Relaxed surfaces of GeTe2 (I-42d)

Miller indices refer to the conventional cell with roughly a = 6.2 Å, c = 11.2 Å. A slab's termination, or an adsorbate's site, needn't be the most stable one. Unless it was free, the lattice is the bulk crystal's, which may come from another functional.

A (101) slab (12 Ge and 24 Te atoms), relaxed in r2SCAN+rVV10 with the first 14 atoms held:
36
Lattice="6.9113 0 0 -1.4443 11.0113 0 0 0 30.2673" pbc="T T F"
Te 0.37 1.456 12.466
Te 3.103 6.962 12.466
Te 3.886 3.218 13.741
Te -0.292 8.723 13.741
Ge 1.444 2.714 14.467
Ge 4.178 8.22 14.467
Te 0.43 5.01 15.134
Te 3.164 10.515 15.134
Ge 4.9 4.43 15.801
Ge 0.722 9.936 15.801
Te 1.092 1.174 16.527
Te 3.825 6.679 16.527
Te 4.547 2.813 17.802
Te 0.37 8.319 17.802
Te 1.916 10.405 7.309
Te 2.272 7.901 8.431
Te 6.457 1.787 8.456
Ge -0.37 6.814 8.704
Ge 4.088 1.066 9.239
Te 2.978 3.399 9.416
Te -0.95 9.121 9.964
Ge 0.594 3.1 10.442
Ge 3.541 8.748 10.662
Te -0.118 5.517 11.031
Te 2.402 10.888 11.501
Te 3.79 10.163 18.768
Te 1.355 4.703 19.176
Ge 5.827 4.039 19.731
Ge 1.455 9.68 19.706
Te 4.725 6.24 20.453
Te 1.702 0.731 20.766
Ge 6.102 0.073 20.993
Ge 2.431 5.348 21.542
Te 5.264 2.427 21.734
Te 1.663 8.097 21.866
Te 3.825 9.476 22.935

A (101) slab (6 Ge and 12 Te atoms), relaxed in r2SCAN+rVV10 with the first 6 atoms held:
18
Lattice="6.1469 0 0 -3.0734 6.1903 0 0 0 28.9924" pbc="T T F"
Te 1.537 5.101 12.466
Ge 3.073 3.138 13.192
Te 1.469 1.209 13.859
Ge 0 5.471 14.526
Te -1.537 3.508 15.252
Te 1.605 5.874 16.527
Te 4.496 1.86 7.232
Ge -2.963 6.149 7.796
Te 1.449 4.36 8.617
Ge 2.983 2.345 9.27
Te 1.49 0.373 10.033
Te 4.676 2.736 11.213
Te 1.473 2.132 17.545
Ge 2.995 0.225 18.427
Te -1.552 4.599 19.565
Ge 0.278 2.645 19.801
Te 4.656 0.735 20.453
Te 2.181 2.531 21.509

A (001) slab (12 Ge and 24 Te atoms), relaxed in r2SCAN+rVV10 with the first 14 atoms held:
36
Lattice="8.693 0 0 0 8.693 0 0 0 30.3805" pbc="T T F"
Ge 4.346 0 12.503
Ge 0 4.346 12.503
Te 2.125 0.048 13.847
Te 2.221 4.298 13.847
Te 6.472 4.395 13.847
Te 6.568 8.645 13.847
Ge 6.52 2.173 15.19
Ge 2.173 6.52 15.19
Te 4.298 2.125 16.534
Te 0.048 2.221 16.534
Te 8.645 6.472 16.534
Te 4.395 6.568 16.534
Ge 0 0 17.877
Ge 4.346 4.346 17.877
Te 2.403 0.11 8.229
Te 5.684 4.328 8.255
Te 2.951 4.372 8.292
Ge 0.426 7.045 8.342
Te 6.911 8.567 8.531
Ge 2.378 2.211 9.745
Ge 6.102 6.447 9.772
Te 0.015 2.291 10.877
Te 8.388 6.614 11.124
Te 4.496 2.233 11.26
Te 4.025 6.462 11.284
Te 6.455 0.314 19.089
Te 2.231 8.543 19.124
Te 6.612 4.65 19.259
Te 2.291 4.332 19.504
Ge 2.212 1.97 20.636
Ge 6.446 6.937 20.611
Te 8.57 6.128 21.846
Ge 7.048 3.92 22.042
Te 4.371 1.397 22.094
Te 4.327 7.357 22.127
Te 0.111 1.942 22.152

A (103) slab (20 Ge and 40 Te atoms), relaxed in r2SCAN+rVV10 with the first 26 atoms held:
60
Lattice="6.1469 0 0 0 21.3437 0 0 0 29.7354" pbc="T T F"
Te 1.605 0.752 11.773
Te 4.678 11.424 11.773
Te 1.537 4.701 12.581
Te 4.61 15.373 12.581
Ge 3.073 6.764 12.933
Ge 0 17.436 12.933
Te 1.469 8.768 13.32
Te 4.542 19.44 13.32
Ge 0 0.101 13.707
Ge 3.073 10.772 13.707
Te 4.61 2.163 14.06
Te 1.537 12.835 14.06
Te 4.678 6.113 14.868
Te 1.605 16.785 14.868
Te 4.61 10.062 15.676
Te 1.537 20.734 15.676
Ge 3.073 1.453 16.028
Ge 0 12.125 16.028
Te 1.469 3.457 16.415
Te 4.542 14.129 16.415
Ge 3.073 5.462 16.802
Ge 0 16.133 16.802
Te 1.537 7.524 17.155
Te 4.61 18.196 17.155
Te 4.678 0.802 17.963
Te 1.605 11.474 17.963
Te 5.556 7.735 7.43
Te 4.659 13.212 8.086
Te 1.941 1.906 8.233
Ge 5.932 10.209 8.21
Te 4.033 15.939 8.254
Te 1.442 6.246 8.529
Ge 2.342 20.778 9.143
Te 2.128 9.847 9.17
Te 4.933 20.569 9.278
Ge 6.086 1.497 9.812
Ge 3.026 12.197 9.878
Te 4.505 3.518 10.144
Ge 0.051 5.447 10.603
Te 1.289 13.96 10.564
Ge 2.999 15.899 10.618
Te 1.499 18.014 10.854
Te 4.593 7.471 10.975
Te 1.52 15.426 18.76
Te 4.572 4.884 18.881
Ge 6.073 6.999 19.117
Ge 3.124 17.451 19.133
Te 4.363 8.937 19.171
Te 1.431 19.38 19.592
Ge 3.012 0.057 19.923
Ge 6.1 10.7 19.857
Te 1.86 2.329 20.458
Ge 5.415 2.119 20.593
Te 5.201 13.051 20.566
Te 4.515 16.652 21.207
Te 0.96 6.958 21.481
Ge 2.859 12.688 21.526
Te 5.014 20.992 21.502
Te 1.586 9.686 21.649
Te 2.483 15.162 22.305
